Relaxed structures from a DFT study of the aqueous equilibrium [Ru(H2O)6]²⁺ + C5H7O2⁻ ⇌ [Ru(C5H7O2)(H2O)4]⁺ + 2 H2O; ligand, in any protonation state: acetylacetonate

They can include metastable forms and fragments. Learned potentials proposed many of the starting structures.

A dissolved species (5 C, 15 H, 6 O and 1 Ru atoms, charge +1, singlet), relaxed in B3LYP-D4 in a continuum of water:
27
pbc="F F F"
Ru 0.867 0.75 0.69
C 0.461 -1.658 -2.853
C 0.12 -0.987 -1.546
O 1.057 -0.266 -1.047
C -1.154 -1.183 -0.976
C -1.664 -0.645 0.222
C -3.071 -0.98 0.647
O -1.029 0.136 1.019
H 1.348 -2.298 -2.718
H 0.723 -0.894 -3.603
H -0.368 -2.268 -3.235
H -1.831 -1.829 -1.535
H -3.055 -1.444 1.647
H -3.661 -0.052 0.731
H -3.568 -1.658 -0.058
O 1.627 -0.945 1.758
O 0.743 1.84 2.574
O 0.132 2.438 -0.404
O 2.923 1.434 0.417
H 1.901 -0.731 2.665
H 0.963 -1.648 1.856
H 0.923 2.792 2.498
H -0.141 1.784 2.975
H -0.82 2.58 -0.264
H 0.228 2.321 -1.364
H 3.347 1.02 -0.353
H 3 2.39 0.259

A dissolved species (5 C, 15 H, 6 O and 1 Ru atoms, charge +1, singlet), relaxed in B3LYP-D4 in a continuum of water:
27
pbc="F F F"
Ru 0.755 0.422 -0.98
C 0.679 -1.974 2.592
C 0.211 -1.071 1.479
O 1.11 -0.766 0.615
C -1.128 -0.631 1.458
C -1.753 0.209 0.515
C -3.209 0.562 0.686
O -1.188 0.724 -0.516
H -0.124 -2.207 3.303
H 1.07 -2.913 2.167
H 1.511 -1.492 3.133
H -1.758 -0.983 2.274
H -3.647 0.098 1.579
H -3.318 1.657 0.758
H -3.774 0.239 -0.204
O 0.437 1.663 -2.745
O 2.854 0.175 -1.522
O 1.286 2.126 0.204
O 0.196 -1.299 -2.128
H 3.338 -0.364 -0.874
H -0.481 1.975 -2.812
H 0.037 -2.076 -1.564
H 0.561 2.395 0.794
H 1.486 2.917 -0.323
H 0.879 -1.582 -2.758
H 0.977 2.471 -2.761
H 2.993 -0.273 -2.372

A dissolved species (5 C, 15 H, 6 O and 1 Ru atoms, charge +1, singlet), relaxed in B3LYP-D4 in a continuum of water:
27
pbc="F F F"
Ru -0.905 0.885 0.155
C 3.113 0.134 -1.187
C 1.725 -0.115 -0.655
O 0.998 0.934 -0.525
C 1.328 -1.431 -0.343
C 0.09 -1.87 0.17
C -0.123 -3.337 0.443
O -0.914 -1.117 0.438
H 3.653 0.81 -0.504
H 3.049 0.642 -2.163
H 3.687 -0.795 -1.301
H 2.073 -2.207 -0.516
H 0.761 -3.938 0.195
H -0.983 -3.701 -0.142
H -0.371 -3.482 1.508
O -2.976 0.9 0.84
O -0.974 3.038 -0.169
O -0.177 1.128 2.157
O -1.598 0.573 -1.847
H -0.793 0.799 2.833
H -1.998 1.365 -2.243
H -0.105 3.407 -0.403
H -3.123 1.434 1.638
H -0.009 2.055 2.398
H -0.876 0.328 -2.451
H -3.288 0.01 1.075
H -1.265 3.552 0.602

A dissolved species with 12 outer waters (5 C, 39 H, 18 O and 1 Ru atoms, charge +1, singlet), relaxed in B3LYP-D4 in a continuum of water:
63
pbc="F F F"
Ru 0.245 -0.666 0.046
C 4.291 -1.713 -1.094
C 2.898 -1.859 -0.544
O 2.187 -0.789 -0.57
C 2.469 -3.104 -0.048
C 1.226 -3.423 0.532
C 0.987 -4.81 1.067
O 0.242 -2.61 0.666
H 4.833 -0.943 -0.522
H 4.241 -1.365 -2.139
H 4.854 -2.654 -1.053
H 3.197 -3.913 -0.094
H 1.833 -5.481 0.875
H 0.075 -5.231 0.614
H 0.813 -4.755 2.155
O -1.84 -0.508 0.662
O 0.177 1.42 -0.58
O 0.919 -0.079 2.003
O -0.354 -1.32 -1.902
H 0.201 -0.149 2.7
H -1.323 -1.206 -2.022
H 0.968 1.627 -1.133
H -2.009 0.337 1.17
H 1.199 0.85 2.015
H 0.067 -0.789 -2.635
H -2.044 -1.239 1.29
H 0.219 2.042 0.193
O -3.032 -0.668 -1.733
H -2.814 -0.675 -0.768
H -3.876 -1.132 -1.837
O 0.782 0.122 -3.865
H 1.453 0.643 -3.374
H 0.104 0.783 -4.144
O -1.787 -2.611 2.407
H -1.027 -2.854 1.821
H -2.365 -3.386 2.46
O 2.461 1.394 -2.047
H 2.615 0.583 -1.496
H 3.265 1.931 -1.995
O -3.346 3.341 0.094
H -3.008 2.852 -0.702
H -4.266 3.575 -0.101
O -1.214 1.924 -4.511
H -0.891 2.804 -4.76
H -1.591 2.034 -3.604
O 0.119 3.103 1.516
H -0.319 3.952 1.241
H 0.881 3.342 2.064
O -2.165 1.949 -1.927
H -2.607 1.069 -1.946
H -1.313 1.773 -1.457
O -2.224 1.727 2.058
H -2.789 2.279 1.471
H -1.348 2.173 2.016
O 3.025 -1.619 3.063
H 2.296 -1.091 2.672
H 3.148 -1.243 3.947
O -1.031 -0.326 3.805
H -1.655 0.341 3.466
H -1.39 -1.183 3.483
O -1.398 5.181 0.707
H -2.158 4.614 0.429
H -1.102 5.627 -0.101
